Relaxed structures: amorphous Sn62Si29In9 oxide

A learned potential made each cell by melting and quenching, and DFT then relaxed it at 0 K.

A cell of the glass, with its volume free (In4O68Si10Sn21), relaxed in r2SCAN+rVV10:
103
Lattice="11.2533 0 0 0 11.2533 0 0 0 11.2533" pbc="T T T"
Si 3.721 3.661 0.146
Sn 5.153 1.323 0.182
O 9.74 0.599 0.277
O 0.389 6.988 0.437
O 2.727 10.374 0.507
Sn 10.359 8.427 0.628
Sn 7.238 7.779 0.666
O 5.187 3.225 0.769
O 7.009 0.731 0.916
Sn 2.158 6.352 0.897
O 2.558 4.402 0.965
O 10.53 2.644 1.298
O 0.983 0.77 1.516
O 3.574 7.692 1.526
O 8.936 7.301 1.596
Si 10.588 0.719 1.668
O 6.044 9.194 1.738
O 4.559 0.599 2.009
O 10.48 10.187 2
O 8.355 4.397 2.343
O 6.586 6.74 2.405
Sn 2.72 11.005 2.429
Sn 6.31 11.04 2.605
O 1.513 5.958 2.754
Sn 4.958 7.842 2.948
O 10.932 7.919 2.92
O 9.859 1.144 3.095
Sn 9.891 3.426 3.089
O 1.587 9.558 3.095
Sn 8.357 6.157 3.236
Si 0.013 9.471 3.264
Si 0.353 6.56 3.624
O 4.194 9.719 3.579
O 8.006 10.109 3.565
O 10.258 5.602 3.747
O 5.654 3.977 3.768
O 4.193 6.321 3.885
O 2.634 0.893 4.032
O 6.706 0.967 4.179
O 0.228 3.325 4.16
Si 4.415 4.839 4.423
O 3.063 4.012 4.534
O 8.601 2.817 4.614
Sn 8.649 0.745 4.687
Sn 1.857 2.527 4.685
O 8.537 7.749 4.718
O 10.757 9.832 4.744
O 6.058 8.621 4.776
Si 7.615 9.091 4.778
O 0.851 7.035 5.082
Sn 6.893 3.586 5.233
O 7.825 5.42 5.258
Sn 4.174 9.402 5.569
O 2.193 9.916 5.771
O 5.06 4.908 5.966
Sn 0.595 8.707 6.045
O 9.866 0.946 6.131
O 7.903 10.013 6.115
O 3.812 7.733 6.415
O 1.652 1.947 6.562
Sn 8.64 6.701 6.598
O 4.36 11.05 6.726
O 6.806 2.55 6.92
O 10.151 8.006 6.982
Sn 2.159 0.165 7.086
Si 4.29 4.923 7.422
O 2.79 5.454 7.541
O 7.478 7.962 7.618
O 0.4 10.464 7.646
Si 7.864 9.52 7.705
O 4.542 3.407 7.93
O 1.3 8.04 7.889
In 10.185 0.723 8.066
O 8.909 5.454 8.074
O 5.151 6.104 8.234
Si 6.016 2.822 8.333
Sn 3.158 7.305 8.287
O 9.215 9.979 8.535
O 6.821 10.406 8.556
Sn 4.847 10.859 8.708
Sn 10.896 8.704 8.831
O 2.874 0.246 8.923
O 4.136 8.988 8.894
O 5.671 1.482 9.234
O 6.778 3.867 9.298
O 8.683 1.553 9.36
O 0.201 1.646 9.575
Si 9.183 5.758 9.657
O 9.926 7.22 9.808
Sn 5.91 5.532 9.984
O 9.933 4.469 10.279
O 4.133 4.752 10.28
O 2.768 7.186 10.29
O 7.791 6.084 10.527
O 0.042 9.633 10.518
In 7.993 11.091 10.476
Sn 9.954 2.535 10.627
In 1.66 0.563 10.664
O 5.207 10.681 10.682
O 5.622 7.356 10.879
O 3.227 2.101 10.991
In 3.975 8.834 11.026
O 8.452 9.2 11.199

A cell of the glass, with its volume free (In2O65Si10Sn21), relaxed in r2SCAN+rVV10:
98
Lattice="10.6927 0 0 0 10.6927 0 0 0 10.6927" pbc="T T T"
Sn 1.75 0.328 0.082
Sn 7.531 4.248 0.109
O 7.543 9.061 0.093
O 9.218 3.289 0.271
Si 2.8 4.674 0.387
Sn 3.748 7.792 0.398
O 2.433 9.243 0.571
Sn 9.429 9.73 0.562
O 1.272 4.764 0.826
O 5.825 3.066 0.911
O 10.299 8.085 1.358
O 5.353 8.156 1.42
O 0.374 0.061 1.545
O 3.412 1.033 1.59
O 3.763 4.765 1.702
O 7.797 7.09 1.676
O 9.779 5.472 1.846
O 2.587 7.223 2.002
Si 0.339 4.469 2.122
Si 9.339 6.991 2.139
O 0.177 2.905 2.401
O 7.515 4.215 2.436
Si 6.365 7.427 2.407
O 8.832 10.321 2.512
Sn 5.5 4.039 2.653
In 1.482 8.958 2.685
O 5.6 0.466 2.977
Si 3.981 0.439 3.078
O 5.695 6.073 3.061
Sn 10.306 1.168 3.221
Sn 3.038 5.829 3.335
O 1.134 5.276 3.387
O 3.338 9.683 3.455
O 9.436 7.408 3.69
O 6.667 8.382 3.706
Sn 7.257 10.42 3.716
O 8.517 1.719 3.945
O 3.894 4.17 4.062
O 0.827 10.504 4.124
O 3.506 1.472 4.284
O 6.068 3.001 4.329
Sn 8 3.657 4.364
O 9.836 4.553 4.547
O 3.941 7.034 4.569
O 1.386 7.776 4.662
Sn 10.563 6.437 4.92
O 0.546 2.097 4.979
In 5.896 6.784 5.318
O 7.401 5.412 5.368
Sn 2.027 0.859 5.57
O 7.408 10.308 5.64
Sn 3.092 8.383 5.674
Sn 4.55 3.206 5.752
Sn 10.653 3.515 6.14
O 1.07 5.297 6.199
O 5.102 8.479 6.303
O 8.697 3.341 6.439
O 3.169 10.159 6.373
O 4.468 5.197 6.476
O 2.742 2.592 6.62
O 9.436 6.752 6.625
O 5.271 1.432 6.727
Sn 5.94 10.192 6.925
O 6.276 3.54 6.956
O 2.77 7.087 7.328
O 10.667 8.995 7.291
Sn 7.738 4.915 7.354
O 1.214 0.686 7.501
Si 1.661 5.889 7.626
O 6.397 6.46 7.742
O 9.424 0.72 7.948
Si 10.035 7.595 7.911
Si 6.205 2.301 8.043
O 0.2 3.317 8.088
Si 0.006 10.437 8.066
O 2.511 4.694 8.293
Sn 4.397 6.05 8.297
O 6.761 0.788 8.415
O 0.527 6.621 8.49
Sn 2.117 2.566 8.6
O 6.735 9.227 8.558
O 4.973 2.778 8.979
O 7.548 3.023 8.956
O 9.03 8.008 9.07
O 8.386 5.485 9.153
Sn 9.461 2.173 9.347
O 3.133 0.899 9.442
O 4.81 7.738 9.369
Sn 7.129 7.363 9.511
O 0.229 10.008 9.682
Si 7 10.412 9.789
O 0.737 1.911 10.046
O 3.26 5.982 10.208
O 8.414 0.563 10.351
O 3.033 3.236 10.422
O 5.688 0.142 10.646
O 6.249 5.78 10.579
Sn 4.586 1.766 10.673

A cell of the glass, with its volume free (In2O65Si10Sn21), relaxed in r2SCAN+rVV10:
98
Lattice="10.8974 0 0 0 10.8974 0 0 0 10.8974" pbc="T T T"
O 5.916 7.941 0.03
Sn 10.069 6.015 0.11
Sn 4.399 0.922 0.27
Sn 0.019 9.264 0.295
O 10.226 0.447 0.499
O 8.093 6.925 0.453
O 6.492 0.856 0.854
O 8.501 2.386 0.921
O 3.442 7.531 1.028
O 4.364 4.915 1.137
O 3.81 10.066 1.078
O 0.071 7.427 1.249
O 1.721 3.846 1.374
O 9.779 4.983 1.742
Si 4.358 6.373 1.758
O 9.194 9.321 1.784
Si 7.323 1.811 1.89
O 3.855 1.949 1.877
Sn 7.319 8.138 1.969
O 0.803 9.767 2.058
Sn 9.882 0.227 2.517
O 6.415 2.991 2.469
O 5.766 6.87 2.478
Sn 0.127 3.865 2.693
In 2.931 8.937 2.66
O 6.491 9.696 2.721
In 3.32 4.012 2.774
O 0.156 1.84 3.008
O 8.226 1.168 3.124
O 3.473 6.23 3.185
Sn 10.549 8.306 3.255
Si 3.763 1.238 3.357
O 7.391 5.147 3.548
O 8.587 7.576 3.473
O 2.758 10.849 3.514
Si 6.492 3.856 3.842
O 5.235 0.913 3.861
O 1.507 4.666 3.924
O 1.556 7.988 3.886
O 2.823 2.322 4.137
O 4.991 4.402 4.214
O 4.471 8.46 4.215
O 10.546 10.305 4.246
O 9.738 4.178 4.326
Sn 5.698 10.006 4.55
Sn 1.228 0.875 4.585
Sn 4.929 6.51 4.619
Sn 8.643 6.015 4.771
O 10.494 6.86 4.827
Sn 1.525 6.314 5.017
O 7.114 2.994 5.069
Sn 9.012 2.621 5.323
O 7.439 9.823 5.432
O 0.105 2.069 5.714
O 6.598 6.497 5.768
O 3.299 6.551 5.913
O 2.037 0.218 6.212
O 4.632 10.335 6.204
O 8.961 0.899 6.419
O 8.829 5.814 6.788
Si 7.973 10.531 6.754
Si 3.512 0.326 6.895
O 3.9 1.897 7.105
O 1.181 5.809 7.066
O 9.399 3.386 7.182
O 4.797 5.03 7.289
Sn 6.935 5.398 7.547
O 9.006 9.54 7.551
O 6.819 0.208 7.708
Sn 10.457 1.737 7.711
O 6.796 3.443 7.801
Sn 3.124 5.944 7.949
Sn 10.478 4.926 8.019
Sn 4.873 3.178 8.194
O 0.792 3.228 8.352
O 3.102 10.597 8.363
O 0.443 0.357 8.767
O 7.626 7.725 8.803
O 3.594 7.58 8.881
Si 8.733 8.907 9.004
O 3.256 4.206 9.152
O 8.876 1.566 9.335
Si 1.92 0.117 9.36
O 9.111 5.366 9.387
O 6.296 5.714 9.432
Sn 6.933 0.578 9.62
O 10.094 8.278 9.666
O 5.434 2.079 9.801
O 0.812 5.447 9.851
O 5.17 10.399 9.868
Si 6.962 6.991 10.116
O 8.123 9.932 10.092
O 2.495 1.434 10.24
Sn 1.649 3.563 10.243
O 1.786 9.648 10.264
Sn 4.086 8.753 10.392
Si 9.602 1.85 10.766
O 10.721 2.952 10.765

A cell of the glass, with its volume free (In4O68Si10Sn21), relaxed in r2SCAN+rVV10:
103
Lattice="10.8882 0 0 0 10.8882 0 0 0 10.8882" pbc="T T T"
O 4.32 10.124 0.031
Si 10.564 1.119 0.289
O 7.075 0.785 0.508
Sn 2.103 9.402 0.76
O 10.202 4.475 0.904
O 2.357 5.982 0.869
O 5.511 3.023 0.981
Si 3.856 6.551 0.999
O 0.753 0.174 1.146
O 6.7 8.686 1.071
O 1.981 3.335 1.175
O 9.201 6.81 1.154
Si 9.072 3.371 1.289
Sn 0.419 6.202 1.415
O 3.632 8.164 1.353
O 9.795 1.923 1.47
O 8.967 9.56 1.716
O 0.749 8.32 1.753
Sn 5.109 9.657 1.845
Sn 2.378 1.614 1.982
O 4.856 6.046 2.18
O 2.971 10.548 2.323
O 7.971 3.555 2.487
Sn 8.106 7.79 2.528
O 6.031 0.334 2.788
Sn 6.036 2.48 2.768
Sn 10.554 9.703 2.989
O 3.938 2.032 3.242
O 0.403 5.543 3.278
O 7.524 6.071 3.293
O 0.985 1.498 3.43
Si 4.655 5.532 3.704
O 4.492 9.097 3.71
O 3.038 5.399 3.778
O 9.723 8.041 3.792
O 7.023 8.842 3.833
O 5.266 4.016 3.934
O 9.427 0.096 4.042
Sn 7.491 10.807 4.176
O 9.856 3.26 4.313
Sn 8.562 4.75 4.276
Si 1.567 5.306 4.416
O 1.068 9.4 4.391
O 7.028 1.866 4.511
Si 0.345 2.497 4.511
Sn 2.907 9.976 4.543
O 1.546 3.631 4.769
O 5.231 6.457 4.87
Sn 3.742 2.805 5.088
Sn 5.599 8.322 5.276
O 2.938 0.867 5.479
O 1.308 6.32 5.608
In 10.535 7.525 5.696
O 7.337 4.167 5.81
O 9.173 5.946 5.775
O 0.191 1.619 5.906
O 6.416 10.216 5.87
O 3.78 8.869 6.088
O 3.608 4.327 6.315
O 5.124 2.215 6.519
O 8.421 0.725 6.609
Sn 7.123 2.353 6.565
O 6.973 7.756 6.668
O 9.514 9.102 6.877
Si 9.905 1.352 7.022
O 1.457 9.445 7.147
In 7.541 5.769 7.166
In 1.953 0.721 7.335
Sn 7.622 9.53 7.36
O 9.351 2.762 7.569
O 0.048 7.202 7.947
O 10.78 0.428 8.027
Sn 4.524 3.683 7.963
Sn 3.088 8.604 8.024
O 5.603 5.589 8.119
O 2.601 2.455 8.184
O 6.674 3.168 8.41
O 4.927 8.176 8.546
Sn 10.8 9.268 8.488
O 3.433 10.589 8.511
O 8.907 5.386 8.742
O 2.53 6.785 8.666
Si 1.027 6.278 8.903
O 0.967 4.629 8.993
O 7.125 10.338 9.019
Si 5.527 6.829 9.218
O 5.083 1.448 9.339
In 9.935 3.698 9.301
O 7.086 7.179 9.542
O 9.257 8.713 9.686
O 3.967 4.062 9.792
O 1.551 9.196 9.768
Si 3.995 0.424 9.858
O 0.338 2.214 10.135
Sn 2.224 3.184 10.066
Sn 8.959 6.8 10.086
O 9.627 0.216 10.282
Sn 6.54 2.34 10.319
O 0.189 6.647 10.313
O 4.745 6.466 10.565
O 2.858 1.235 10.742
O 8.304 3.309 10.696
Sn 8.005 10.039 10.824

A cell of the glass, with its volume free (In2O65Si10Sn21), relaxed in r2SCAN+rVV10:
98
Lattice="10.814 0 0 0 10.814 0 0 0 10.814" pbc="T T T"
O 5.006 5.219 0.131
Sn 4.011 7.117 0.085
O 4.04 10.582 0.174
Si 9.929 7.547 0.317
O 7.718 10.282 0.38
Sn 9.628 0.458 0.5
O 2.412 5.917 0.685
O 10.291 9.083 0.71
O 2.318 1.95 0.859
Sn 10.105 4.374 0.876
Si 3.187 9.562 1.097
O 5.677 2.435 1.402
O 10.024 6.338 1.352
O 8.072 1.558 1.54
O 7.048 5.348 1.612
O 4.078 8.348 1.676
Sn 5.248 4.46 2.034
O 0.019 0.992 2.101
Si 1.683 1.086 2.055
O 0.888 4.24 2.069
Si 2.183 5.169 2.135
O 2.329 10.403 2.158
O 3.344 3.985 2.461
O 9.244 3.871 2.623
Sn 6.775 1.892 3.118
O 4.95 6.085 3.214
O 8.234 7.045 3.304
Sn 7.952 5.149 3.411
O 2.347 6.218 3.369
O 1.861 1.832 3.503
O 6.425 3.824 3.627
In 10.484 2.468 3.69
O 9.711 9.794 3.773
O 4.685 1.85 4.129
O 6.639 0.168 4.193
O 8.462 1.974 4.281
Si 3.738 6.172 4.316
Sn 3.07 3.075 4.494
Sn 9.356 8.037 4.485
Sn 8.666 0.149 5.002
O 0.721 3.752 4.979
O 3.635 4.784 5.173
O 10.666 1.048 5.308
O 8.547 4.742 5.302
O 10.597 6.714 5.3
Sn 4.979 0.337 5.416
O 7.802 8.936 5.392
O 3.945 7.253 5.477
O 1.612 8.39 5.565
O 3.101 10.631 5.952
Sn 10.476 4.87 6.12
O 6.699 6.684 6.057
O 5.355 9.227 6.113
O 2.794 2.4 6.335
Si 6.688 8.279 6.388
Sn 1.352 1.133 6.576
Si 0.684 7.611 6.619
Sn 3.29 8.723 6.647
O 10.044 8.483 6.791
O 5.895 1.125 6.946
O 8.696 0.083 6.966
O 5.576 3.814 6.991
Sn 7.332 5.015 6.952
O 0.958 6.013 7.263
O 7.852 2.929 7.545
Si 9.79 9.923 7.58
Si 6.283 2.47 7.679
O 9.298 4.928 7.744
O 0.525 10.501 7.695
O 7.166 8.437 7.914
O 1.612 8.19 7.997
O 0.388 2.396 8.113
O 3.973 9.333 8.485
O 6.466 5.518 8.695
O 3.092 0.998 8.884
In 4.54 4.48 8.856
Sn 9.425 3.151 8.979
O 3.461 6.427 9.041
O 9.475 9.55 9.114
O 5.813 2.635 9.268
O 2.585 3.89 9.259
Sn 1.565 5.762 9.268
Si 4.189 10.681 9.348
O 5.876 0.016 9.429
Sn 0.817 9.237 9.598
O 8.504 1.418 9.676
Sn 7.245 9.083 9.721
Sn 1.614 2.137 9.832
O 0.079 4.648 9.823
O 0.233 7.285 9.913
O 0.659 0.268 10.313
O 8.391 4.27 10.432
O 8.432 7.436 10.418
O 5.922 7.668 10.436
Sn 7.1 5.893 10.526
Sn 6.754 1.428 10.723
O 10.466 2.508 10.795
O 2.371 8.688 10.758
